Relaxed structures from a DFT study of these cases:
- bis(ethylcyclopentadienyl)ruthenium adsorbed on a full inhibitor layer of butanethiol (bound by BuSH + OH* → C4H9S* + H2O; 5.2 per nm²) on amorphous InGaZnO4 with 6.9 OH per nm²
- the reaction [C4H9S]* + Ru(EtCp)2 → EtCp* + [C4H9S]Ru(EtCp) (Ru(EtCp)2 = bis(ethylcyclopentadienyl)ruthenium) at a full inhibitor layer of butanethiol (bound by BuSH + OH* → C4H9S* + H2O; 5.2 per nm²) on amorphous InGaZnO4 with 6.9 OH per nm²
- the reaction O-H* + Ru(EtCp)2 → O-Ru(EtCp)* + EtCpH (Ru(EtCp)2 = bis(ethylcyclopentadienyl)ruthenium) at a full inhibitor layer of butanethiol (bound by BuSH + OH* → C4H9S* + H2O; 5.2 per nm²) on amorphous InGaZnO4 with 6.9 OH per nm²
- bis(ethylcyclopentadienyl)ruthenium adsorbed on a full inhibitor layer of butanethiol (bound by BuSH + OH* → C4H9S* + H2O; 5.2 per nm²), less one molecule per cell, on amorphous InGaZnO4 with 6.9 OH per nm²
- the reaction O-H* + Ru(EtCp)2 → O-Ru(EtCp)* + EtCpH (Ru(EtCp)2 = bis(ethylcyclopentadienyl)ruthenium) at a full inhibitor layer of butanethiol (bound by BuSH + OH* → C4H9S* + H2O; 5.2 per nm²), less one molecule per cell, on amorphous InGaZnO4 with 6.9 OH per nm²
- the reaction [C4H9S]* + Ru(EtCp)2 → EtCp* + [C4H9S]Ru(EtCp) (Ru(EtCp)2 = bis(ethylcyclopentadienyl)ruthenium) at a full inhibitor layer of butanethiol (bound by BuSH + OH* → C4H9S* + H2O; 5.2 per nm²), less one molecule per cell, on amorphous InGaZnO4 with 6.9 OH per nm²

They can include metastable forms and reference structures, such as a clean host or a free molecule. Learned potentials proposed many of the starting structures, and made any amorphous part.

A slab (C38Ga12H80In12O49RuS6Zn12), relaxed in r2SCAN+rVV10 with the first 49 atoms held:
210
Lattice="10.829 0 0 0.3179 10.7511 0 0 0 37.5" pbc="T T F"
H 6.159 1.301 6.038
H 9.985 6.903 6
O 6.706 1.677 6.732
H 1.831 8.44 6.737
O 10.09 6.826 6.95
O 8.868 9.608 7.05
H 6.772 5.285 7.134
O 2.513 8.651 7.381
H 3.297 10.146 7.561
Zn 3.717 7.121 7.902
Zn 6.086 3.032 8.03
O 6.423 4.947 7.963
O 2.601 5.678 8.016
In 7.698 0.346 8.124
Zn 0.766 6.134 8.088
Ga 9.493 8.29 8.071
O 3.888 10.652 8.162
O 5.386 7.717 8.442
O 4.489 2.702 9.114
O 0.259 7.92 9.051
O 1.716 3.176 9.243
Zn 1.709 9.127 9.236
Ga 4.83 9.322 9.173
O 7.258 2.042 9.269
In 2.622 1.39 9.402
H 9.552 5.044 9.396
O 10.501 5.272 9.447
O 6.345 10.305 9.376
O 8.415 7.617 9.45
In 3.377 4.463 9.578
In 6.727 6.307 9.645
O 9.246 10.389 9.787
O 0.994 0.127 9.881
O 3.435 8.629 10.243
In 5.629 1.426 10.6
O 8.09 4.944 10.619
O 4.987 5.459 10.582
Ga 10.218 0.599 10.681
O 9.913 2.411 10.734
Zn 8.079 2.971 10.749
In 10.23 7.105 10.838
In 7.68 9.351 10.783
In 0.573 3.853 10.89
O 3.678 0.929 11.12
O 2.184 5.177 11.183
Zn 4.381 7.154 11.381
O 6.287 7.765 11.385
O 6.467 2.804 11.964
Zn 2.419 8.977 11.968
O 0.609 8.487 11.758
O 6.607 0.116 11.963
O 10.375 5.425 12.201
Zn 5.675 4.58 12.309
O 8.808 8.272 12.308
O 1.548 2.384 12.406
O 10.022 0.283 12.521
Ga 8.66 4.893 12.595
Ga 2.973 1.234 12.783
O 3.339 7.442 12.952
Ga 10.283 9.26 12.988
Ga 7.142 7.599 13.132
In 2.396 5.515 13.215
O 7.098 5.739 13.151
O 8.771 3.087 13.365
O 2.748 10.295 13.35
In 6.604 1.385 13.559
In 10.663 2.12 13.567
O 4.2 4.575 13.633
O 4.401 1.654 13.886
O 5.947 8.756 14.015
Zn 4.05 8.771 14.229
H 0.957 7.299 14.54
O 11.071 8.803 14.557
O 1.262 6.367 14.735
O 0.63 3.701 14.834
O 7.627 0.146 14.903
Ga 4.577 3.249 14.857
O 8.992 5.146 14.923
O 6.445 3.025 14.966
O 8.185 7.954 14.965
Zn 1.585 10.164 15.027
Ga 8.203 3.482 15.193
O 0.118 0.923 15.29
Ga 7.024 9.366 15.402
Ga 10.81 5.299 15.616
Ga 8.251 6.451 16.036
Zn 8.991 0.692 16.161
Zn 10.095 8.51 16.157
S 3.336 9.485 16.274
O 9.126 2.58 16.455
H 5.875 0.945 16.579
In 0.581 2.534 16.681
S 3.415 2.914 16.732
O 9.946 6.718 16.716
H 2.274 7.371 16.803
S 6.528 5.637 17.111
O 0.441 4.597 17.316
C 3.002 8.003 17.312
H 4.052 5.157 17.36
H 3.959 7.474 17.351
S 6.444 9.473 17.517
C 5.698 0.518 17.566
H 4.625 0.571 17.745
S 10.219 10.052 17.737
C 3.448 4.387 17.835
H 2.42 4.737 17.892
H 10.675 4.968 17.975
H 6.263 2.375 18.404
H 7.538 1.19 18.48
C 6.455 1.316 18.609
H 1.682 9.07 18.62
C 2.535 8.393 18.703
S 1.247 1.667 18.878
H 9.055 6.035 18.919
C 6.912 6.076 18.852
H 6.872 7.163 18.949
H 8.744 8.552 18.953
H 3.946 9.96 19.088
H 5.046 3.88 19.197
C 3.964 4.043 19.222
H 8.301 4.456 19.17
H 2.167 7.481 19.191
C 9.306 9.446 19.214
C 8.215 5.524 19.406
H 6.069 5.673 19.414
H 8.584 10.22 19.474
H 9.75 1.606 19.551
H 3.506 3.107 19.553
H 4.483 8.384 19.623
C 3.605 9.041 19.571
H 10.431 3.225 19.712
H 3.964 6.114 19.845
C 10.631 2.163 19.885
C 6.046 0.994 20.039
H 4.968 1.165 20.143
C 3.608 5.146 20.216
H 10.803 8.253 20.198
H 6.522 10.676 20.233
H 2.515 5.228 20.261
C 10.289 9.207 20.35
H 11.067 9.973 20.316
H 6.658 2.899 20.863
C 8.267 5.761 20.912
H 2.295 10.104 20.917
H 7.882 1.639 20.998
C 3.1 9.367 20.968
C 6.808 1.833 21.056
H 10.4 6.122 21.059
H 7.953 6.789 21.113
C 10.878 1.917 21.37
H 2.174 2.178 21.428
H 9.924 4.468 21.447
H 7.518 5.126 21.399
C 9.629 5.513 21.54
H 2.713 8.476 21.475
H 0.117 0.841 21.555
C 4.163 4.894 21.611
H 5.257 4.871 21.6
H 3.889 9.781 21.599
H 1.28 3.656 21.7
C 9.611 9.236 21.715
H 5.343 7.626 21.773
H 8.792 8.512 21.751
H 9.995 2.263 21.925
C 1.294 2.586 21.935
H 9.141 10.217 21.858
H 3.82 3.933 22.002
H 6.488 1.634 22.082
H 3.86 5.674 22.313
H 5.975 10.178 22.387
H 9.622 5.765 22.604
C 5.948 7.949 22.607
H 11.051 7.981 22.745
C 10.587 8.965 22.852
C 6.283 9.299 22.931
H 0.563 9.704 22.865
C 1.418 2.38 23.438
H 6.509 6.026 23.615
C 6.559 7.105 23.587
H 1.388 1.316 23.689
H 2.353 2.787 23.826
H 10.086 8.997 23.822
H 0.596 2.863 23.974
H 2.727 9.937 23.959
H 2.511 7.261 24.082
C 7.097 9.284 24.104
C 7.278 7.924 24.515
H 4.512 5.057 24.642
Ru 5.142 8.44 24.567
H 7.509 10.154 24.593
C 3.152 9.305 24.724
C 3.044 7.881 24.787
H 2.767 4.999 24.879
H 9.104 7.111 25.216
C 3.728 4.945 25.393
C 8.136 7.42 25.633
H 3.809 3.95 25.833
C 3.937 9.738 25.835
C 3.763 7.422 25.939
H 7.681 6.514 26.043
H 3.881 0.007 26.067
H 8.918 9.307 26.372
C 3.848 6.023 26.461
C 4.312 8.578 26.58
C 8.374 8.435 26.742
H 4.791 5.91 27.004
H 3.052 5.882 27.205
H 7.426 8.783 27.155
H 8.966 8 27.548
H 4.899 8.567 27.487

A slab (C38Ga12H80In12O49RuS6Zn12), relaxed in r2SCAN+rVV10 with the first 49 atoms held:
210
Lattice="10.829 0 0 0.3179 10.7511 0 0 0 37.5" pbc="T T F"
H 6.159 1.301 6.038
H 9.985 6.903 6
O 6.706 1.677 6.732
H 1.831 8.44 6.737
O 10.09 6.826 6.95
O 8.868 9.608 7.05
H 6.772 5.285 7.134
O 2.513 8.651 7.381
H 3.297 10.146 7.561
Zn 3.717 7.121 7.902
Zn 6.086 3.032 8.03
O 6.423 4.947 7.963
O 2.601 5.678 8.016
In 7.698 0.346 8.124
Zn 0.766 6.134 8.088
Ga 9.493 8.29 8.071
O 3.888 10.652 8.162
O 5.386 7.717 8.442
O 4.489 2.702 9.114
O 0.259 7.92 9.051
O 1.716 3.176 9.243
Zn 1.709 9.127 9.236
Ga 4.83 9.322 9.173
O 7.258 2.042 9.269
In 2.622 1.39 9.402
H 9.552 5.044 9.396
O 10.501 5.272 9.447
O 6.345 10.305 9.376
O 8.415 7.617 9.45
In 3.377 4.463 9.578
In 6.727 6.307 9.645
O 9.246 10.389 9.787
O 0.994 0.127 9.881
O 3.435 8.629 10.243
In 5.629 1.426 10.6
O 8.09 4.944 10.619
O 4.987 5.459 10.582
Ga 10.218 0.599 10.681
O 9.913 2.411 10.734
Zn 8.079 2.971 10.749
In 10.23 7.105 10.838
In 7.68 9.351 10.783
In 0.573 3.853 10.89
O 3.678 0.929 11.12
O 2.184 5.177 11.183
Zn 4.381 7.154 11.381
O 6.287 7.765 11.385
O 6.467 2.804 11.964
Zn 2.419 8.977 11.968
O 0.607 8.492 11.761
O 6.642 0.132 11.958
O 10.357 5.42 12.196
Zn 5.665 4.575 12.311
O 8.807 8.277 12.31
O 1.552 2.377 12.401
O 10.02 0.3 12.526
Ga 8.641 4.894 12.585
Ga 2.972 1.227 12.776
O 3.359 7.453 12.959
Ga 10.274 9.276 12.982
O 7.079 5.737 13.142
Ga 7.137 7.602 13.146
In 2.409 5.521 13.209
O 8.758 3.089 13.379
O 2.747 10.294 13.355
In 6.657 1.39 13.561
In 10.669 2.134 13.576
O 4.19 4.549 13.648
O 4.433 1.614 13.847
O 5.956 8.815 13.996
Zn 4.064 8.835 14.213
H 0.916 7.372 14.441
O 1.204 6.43 14.619
O 11.06 8.853 14.555
Ga 4.565 3.186 14.833
O 0.621 3.749 14.781
O 7.665 0.157 14.941
O 8.959 5.168 14.949
O 6.436 3.025 14.997
O 8.131 7.914 14.95
Zn 1.608 10.176 15.053
Ga 8.198 3.496 15.205
O 0.189 0.975 15.32
Ga 7.04 9.375 15.402
Ga 10.804 5.36 15.542
Ga 8.251 6.473 16.09
Zn 9.054 0.712 16.186
Zn 10.172 8.545 16.203
S 3.336 9.412 16.311
O 9.153 2.607 16.447
H 2.366 7.192 16.452
In 0.604 2.636 16.688
S 3.396 2.744 16.688
O 9.97 6.759 16.702
H 6.169 0.945 16.82
H 4.013 7.288 17.105
C 3.029 7.768 17.095
O 0.678 4.763 17.178
H 4.332 4.85 17.403
S 6.803 5.659 17.525
S 6.503 9.374 17.537
C 5.874 0.431 17.736
S 10.43 10.121 17.731
H 4.794 0.549 17.838
C 3.61 4.161 17.837
H 2.641 4.652 17.879
H 0.223 5.2 17.904
C 2.482 7.864 18.507
H 1.566 8.465 18.514
H 6.548 2.119 18.831
H 2.19 6.846 18.797
H 7.665 0.776 18.883
C 6.6 1.028 18.927
H 8.762 6.066 18.899
C 7.691 6.223 19.044
S 0.833 2.142 19.091
H 7.512 7.296 19.137
H 8.572 9.359 19.069
H 5.126 3.544 19.243
C 4.044 3.706 19.218
H 9.926 3.85 19.191
H 9.989 8.308 19.2
C 9.655 9.35 19.204
H 3.69 9.457 19.311
H 9.259 2.243 19.388
H 4.417 7.87 19.432
H 3.561 2.755 19.462
C 3.465 8.407 19.534
C 10.091 2.885 19.684
H 4.104 5.7 20.03
H 4.932 0.826 20.242
H 7.395 4.426 20.194
H 2.558 4.897 20.173
C 6.007 0.613 20.266
C 3.637 4.736 20.261
C 7.196 5.501 20.282
H 6.112 5.619 20.362
H 6.419 10.277 20.389
H 9.423 0.337 20.459
H 0.35 10.107 20.524
C 10.087 10.052 20.477
C 2.936 8.274 20.955
H 0.174 5.035 21.11
H 2.055 8.9 21.112
C 10.115 3.08 21.195
H 2.652 7.24 21.171
H 6.564 2.421 21.306
C 6.648 1.339 21.44
H 1.309 3.74 21.399
H 7.711 1.101 21.523
H 9.113 3.396 21.511
H 8.944 5.93 21.463
C 7.859 6.069 21.534
H 7.693 7.15 21.557
H 10.305 2.118 21.687
C 0.314 4.098 21.668
C 3.981 4.306 21.676
H 9.854 8.288 21.681
H 3.681 8.576 21.691
H 8.444 9.331 21.664
C 9.539 9.337 21.708
H 5.053 4.129 21.785
H 3.476 3.375 21.946
H 3.927 0.238 22.21
H 6.168 1.084 22.386
H 3.694 5.067 22.407
H 5.887 9.224 22.511
H 1.803 1.81 22.667
H 7.482 4.372 22.839
C 7.346 5.457 22.829
H 6.281 5.657 22.965
C 10.004 9.97 23.01
C 3.301 0.205 23.09
H 9.364 0.262 23.083
H 11.093 9.959 23.082
C 0.246 4.373 23.164
C 2.173 1.045 23.332
H 10.088 4.738 23.456
H 0.982 5.122 23.464
C 6.054 9.126 23.587
H 0.447 3.466 23.74
H 7.873 5.861 23.696
H 6.72 8.275 23.74
H 5.844 2.96 23.808
H 9.604 9.438 23.877
H 6.563 10.03 23.927
H 4.26 8.008 23.978
C 3.767 10.056 24.196
C 4.743 8.929 24.336
C 1.615 0.678 24.595
H 3.642 4.274 24.643
C 5.307 2.777 24.724
Ru 3.651 1.369 24.903
H 0.745 1.119 25.059
C 2.716 10.356 25.121
C 4.143 3.476 25.168
H 4.942 8.768 25.4
H 6.464 1.11 25.678
C 5.628 1.795 25.71
H 2.544 9.838 26.054
C 3.752 2.924 26.425
C 4.667 1.877 26.769
H 2.903 3.24 27.013
H 5.079 0.074 27.8
H 2.59 0.541 28.028
C 4.687 1.07 28.03
C 3.332 0.952 28.714
H 5.404 1.524 28.726
H 2.971 1.926 29.05
H 3.392 0.304 29.59

A slab (C38Ga12H80In12O49RuS6Zn12), relaxed in r2SCAN+rVV10 with the first 49 atoms held:
210
Lattice="10.829 0 0 0.3179 10.7511 0 0 0 37.5" pbc="T T F"
H 6.159 1.301 6.038
H 9.985 6.903 6
O 6.706 1.677 6.732
H 1.831 8.44 6.737
O 10.09 6.826 6.95
O 8.868 9.608 7.05
H 6.772 5.285 7.134
O 2.513 8.651 7.381
H 3.297 10.146 7.561
Zn 3.717 7.121 7.902
Zn 6.086 3.032 8.03
O 6.423 4.947 7.963
O 2.601 5.678 8.016
In 7.698 0.346 8.124
Zn 0.766 6.134 8.088
Ga 9.493 8.29 8.071
O 3.888 10.652 8.162
O 5.386 7.717 8.442
O 4.489 2.702 9.114
O 0.259 7.92 9.051
O 1.716 3.176 9.243
Zn 1.709 9.127 9.236
Ga 4.83 9.322 9.173
O 7.258 2.042 9.269
In 2.622 1.39 9.402
H 9.552 5.044 9.396
O 10.501 5.272 9.447
O 6.345 10.305 9.376
O 8.415 7.617 9.45
In 3.377 4.463 9.578
In 6.727 6.307 9.645
O 9.246 10.389 9.787
O 0.994 0.127 9.881
O 3.435 8.629 10.243
In 5.629 1.426 10.6
O 8.09 4.944 10.619
O 4.987 5.459 10.582
Ga 10.218 0.599 10.681
O 9.913 2.411 10.734
Zn 8.079 2.971 10.749
In 10.23 7.105 10.838
In 7.68 9.351 10.783
In 0.573 3.853 10.89
O 3.678 0.929 11.12
O 2.184 5.177 11.183
Zn 4.381 7.154 11.381
O 6.287 7.765 11.385
O 6.467 2.804 11.964
Zn 2.419 8.977 11.968
O 0.609 8.49 11.753
O 6.61 0.117 11.963
O 10.374 5.425 12.201
Zn 5.676 4.58 12.307
O 8.807 8.271 12.31
O 1.548 2.384 12.407
O 10.02 0.285 12.522
Ga 8.659 4.893 12.594
Ga 2.972 1.234 12.782
O 3.338 7.443 12.951
Ga 10.282 9.262 12.985
Ga 7.141 7.598 13.134
In 2.396 5.515 13.215
O 7.098 5.738 13.151
O 8.771 3.089 13.368
O 2.746 10.297 13.351
In 6.607 1.386 13.56
In 10.663 2.122 13.57
O 4.201 4.577 13.631
O 4.403 1.654 13.881
O 5.946 8.755 14.014
Zn 4.049 8.775 14.228
H 0.952 7.302 14.534
O 11.069 8.803 14.552
O 1.258 6.369 14.729
O 0.627 3.703 14.836
O 7.617 0.146 14.914
Ga 4.578 3.249 14.852
O 8.989 5.15 14.933
O 6.446 3.027 14.968
O 8.181 7.951 14.972
Zn 1.582 10.163 15.027
Ga 8.203 3.486 15.198
O 0.117 0.924 15.294
Ga 7.017 9.362 15.407
Ga 10.81 5.302 15.617
Ga 8.255 6.454 16.053
Zn 8.988 0.694 16.162
Zn 10.094 8.516 16.152
S 3.326 9.47 16.275
O 9.127 2.581 16.458
H 5.818 0.916 16.594
In 0.577 2.537 16.686
S 3.408 2.904 16.717
O 9.955 6.726 16.719
H 2.298 7.327 16.755
S 6.555 5.629 17.157
O 0.448 4.603 17.316
H 3.973 7.457 17.329
C 3.005 7.965 17.285
H 4.024 5.152 17.356
S 6.415 9.441 17.516
C 5.674 0.486 17.584
S 10.212 10.054 17.74
H 4.607 0.541 17.798
C 3.457 4.36 17.841
H 2.425 4.685 17.946
H 10.686 4.98 17.976
H 6.285 2.338 18.403
H 7.544 1.137 18.451
C 6.467 1.277 18.606
H 1.632 8.962 18.594
C 2.511 8.318 18.676
S 1.27 1.676 18.881
C 6.961 6.063 18.895
H 8.787 8.487 18.926
H 9.105 6.072 18.968
H 6.907 7.15 18.999
H 5.124 3.86 19.115
H 2.175 7.385 19.149
H 3.859 9.934 19.093
C 4.041 4.001 19.195
H 8.389 4.468 19.167
C 9.275 9.423 19.19
C 8.276 5.525 19.437
H 8.494 10.149 19.405
H 3.618 3.047 19.524
H 6.129 5.647 19.464
H 9.791 1.704 19.608
H 4.446 8.372 19.62
C 3.546 8.997 19.563
H 10.536 3.295 19.76
C 10.7 2.226 19.924
H 4.036 6.055 19.873
C 6.092 0.966 20.048
H 5.023 1.169 20.184
C 3.72 5.069 20.237
H 10.826 8.363 20.242
H 6.541 10.645 20.243
H 2.631 5.128 20.352
C 10.223 9.268 20.368
H 10.932 10.099 20.364
H 6.792 2.854 20.837
H 2.17 9.988 20.895
H 7.975 1.555 20.95
C 6.91 1.785 21.036
C 8.319 5.714 20.952
C 3.006 9.289 20.954
H 10.407 6.286 21.087
H 7.899 6.695 21.193
C 0.141 1.958 21.402
H 2.255 2.308 21.357
H 10.104 4.585 21.442
H 7.648 4.987 21.423
H 2.65 8.375 21.442
H 5.46 4.746 21.489
H 0.214 0.878 21.564
C 4.371 4.782 21.582
C 9.706 5.593 21.562
H 3.763 9.729 21.604
H 8.733 8.437 21.7
C 9.487 9.23 21.703
H 5.229 7.698 21.793
H 8.929 10.165 21.831
H 1.325 3.702 21.868
H 10.096 2.292 21.977
C 1.397 2.612 21.965
H 4.047 3.814 21.974
H 6.614 1.605 22.072
H 4.13 5.546 22.321
H 5.799 10.248 22.464
H 9.688 5.82 22.631
C 5.828 8.014 22.634
H 11.037 8.127 22.742
C 10.437 9.031 22.875
C 6.128 9.366 22.994
H 0.298 9.874 22.966
H 2.281 6.528 23.316
C 1.634 2.229 23.42
H 1.779 1.149 23.516
H 6.403 6.079 23.609
C 6.451 7.157 23.595
H 2.519 2.721 23.828
H 9.895 8.937 23.818
H 2.322 9.222 23.799
H 0.781 2.503 24.048
H 8.075 0.149 24.182
H 5.764 1.252 24.215
C 6.945 9.357 24.171
C 2.422 6.326 24.382
H 0.617 5.125 24.531
H 3.089 5.462 24.452
C 7.138 7.985 24.537
Ru 5.005 8.432 24.602
C 2.875 8.881 24.661
C 7.578 10.546 24.828
H 0.384 6.831 24.942
C 1.073 5.987 25.022
C 3.066 7.511 25.03
C 6.309 0.952 25.112
H 7.704 7.642 25.393
H 6.855 1.823 25.481
H 3.277 0.037 25.587
C 3.555 9.709 25.606
H 8.051 10.222 25.76
H 5.571 0.661 25.86
H 1.193 5.754 26.081
C 3.877 7.503 26.213
C 4.177 8.855 26.569
H 4.21 6.618 26.737
H 4.779 9.173 27.407

A slab (C24Ga12H62In12O49S6Zn12), relaxed in r2SCAN+rVV10 with the first 49 atoms held:
177
Lattice="10.829 0 0 0.3179 10.7511 0 0 0 32.5" pbc="T T F"
H 6.159 1.301 6.038
H 9.985 6.903 6
O 6.706 1.677 6.732
H 1.831 8.44 6.737
O 10.09 6.826 6.95
O 8.868 9.608 7.05
H 6.772 5.285 7.134
O 2.513 8.651 7.381
H 3.297 10.146 7.561
Zn 3.717 7.121 7.902
Zn 6.086 3.032 8.03
O 6.423 4.947 7.963
O 2.601 5.678 8.016
In 7.698 0.346 8.124
Zn 0.766 6.134 8.088
Ga 9.493 8.29 8.071
O 3.888 10.652 8.162
O 5.386 7.717 8.442
O 4.489 2.702 9.114
O 0.259 7.92 9.051
O 1.716 3.176 9.243
Zn 1.709 9.127 9.236
Ga 4.83 9.322 9.173
O 7.258 2.042 9.269
In 2.622 1.39 9.402
H 9.552 5.044 9.396
O 10.501 5.272 9.447
O 6.345 10.305 9.376
O 8.415 7.617 9.45
In 3.377 4.463 9.578
In 6.727 6.307 9.645
O 9.246 10.389 9.787
O 0.994 0.127 9.881
O 3.435 8.629 10.243
In 5.629 1.426 10.6
O 8.09 4.944 10.619
O 4.987 5.459 10.582
Ga 10.218 0.599 10.681
O 9.913 2.411 10.734
Zn 8.079 2.971 10.749
In 10.23 7.105 10.838
In 7.68 9.351 10.783
In 0.573 3.853 10.89
O 3.678 0.929 11.12
O 2.184 5.177 11.183
Zn 4.381 7.154 11.381
O 6.287 7.765 11.385
O 6.467 2.804 11.964
Zn 2.419 8.977 11.968
O 0.611 8.482 11.762
O 6.607 0.116 11.962
O 10.373 5.422 12.201
Zn 5.673 4.579 12.31
O 8.81 8.272 12.304
O 1.549 2.384 12.407
O 10.026 0.28 12.522
Ga 8.659 4.89 12.598
Ga 2.973 1.233 12.783
O 3.341 7.442 12.954
Ga 10.284 9.258 12.991
Ga 7.143 7.599 13.129
In 2.398 5.517 13.216
O 7.096 5.739 13.15
O 8.771 3.079 13.364
O 2.749 10.294 13.351
In 6.608 1.386 13.557
In 10.665 2.116 13.57
O 4.198 4.573 13.638
O 4.401 1.653 13.886
O 5.949 8.761 14.009
Zn 4.053 8.773 14.23
H 0.949 7.3 14.535
O 11.07 8.804 14.562
O 1.251 6.367 14.729
O 0.624 3.698 14.839
O 7.645 0.15 14.895
Ga 4.577 3.246 14.862
O 8.989 5.139 14.915
O 8.191 7.956 14.948
O 6.445 3.02 14.966
Zn 1.59 10.163 15.03
Ga 8.204 3.473 15.193
O 0.124 0.924 15.296
Ga 7.034 9.374 15.388
Ga 10.802 5.298 15.614
Ga 8.232 6.448 16.014
Zn 9.004 0.686 16.166
Zn 10.089 8.497 16.159
S 3.34 9.477 16.279
O 9.123 2.577 16.462
H 5.949 0.974 16.613
In 0.577 2.539 16.69
S 3.413 2.896 16.737
O 9.916 6.708 16.722
H 2.22 7.39 16.799
S 6.461 5.658 17.025
O 0.449 4.611 17.313
H 3.921 7.421 17.3
C 2.985 7.986 17.299
H 4.047 5.13 17.402
S 6.475 9.479 17.505
C 5.731 0.521 17.58
H 4.651 0.572 17.72
S 10.251 10.043 17.734
C 3.448 4.349 17.866
H 2.419 4.696 17.927
H 10.69 4.99 17.973
H 6.244 2.349 18.503
H 7.536 1.181 18.566
C 6.449 1.286 18.674
C 2.571 8.367 18.71
H 1.757 9.094 18.662
C 6.773 6.13 18.77
H 6.812 7.22 18.829
S 1.217 1.697 18.905
H 8.899 5.922 18.927
H 8.75 8.575 18.957
H 4.088 9.831 19.086
H 5.052 3.894 19.244
H 8.014 4.423 19.226
H 2.162 7.465 19.185
C 9.347 9.447 19.219
C 3.961 3.988 19.25
H 5.871 5.816 19.297
C 8.002 5.505 19.406
H 9.716 1.534 19.546
H 3.557 3.015 19.542
H 8.656 10.24 19.503
H 4.532 8.216 19.587
C 3.699 8.928 19.564
H 10.317 3.183 19.719
C 10.566 2.131 19.89
H 3.81 6.033 19.942
C 6.007 0.911 20.082
H 4.922 1.049 20.157
H 10.817 8.186 20.161
H 2.416 5.034 20.288
C 3.512 5.03 20.271
C 10.339 9.156 20.336
H 0.314 9.896 20.31
H 6.505 10.593 20.256
C 8.033 5.808 20.901
H 6.531 2.808 20.985
H 7.824 6.874 21.045
C 3.25 9.262 20.979
H 2.499 10.055 20.967
H 7.792 1.584 21.113
C 6.711 1.741 21.146
H 10.191 5.949 21.074
C 10.813 1.891 21.376
H 2.06 2.398 21.44
H 7.215 5.273 21.393
H 0.164 0.824 21.546
H 9.531 4.369 21.504
H 2.811 8.39 21.473
C 9.352 5.444 21.563
H 4.087 9.607 21.591
C 4.052 4.77 21.669
H 5.14 4.861 21.693
H 8.842 8.477 21.737
C 9.682 9.178 21.712
H 0.997 3.749 21.769
H 9.892 2.134 21.922
H 9.252 10.171 21.884
C 1.143 2.68 21.965
H 3.803 3.761 22.005
H 6.366 1.494 22.153
H 3.645 5.477 22.395
H 9.365 5.724 22.619
H 0.269 7.848 22.677
C 10.665 8.841 22.825
H 0.662 9.555 22.848
C 1.302 2.441 23.46
H 1.468 1.38 23.668
H 10.183 8.854 23.804
H 2.148 2.996 23.869
H 0.405 2.746 24.006
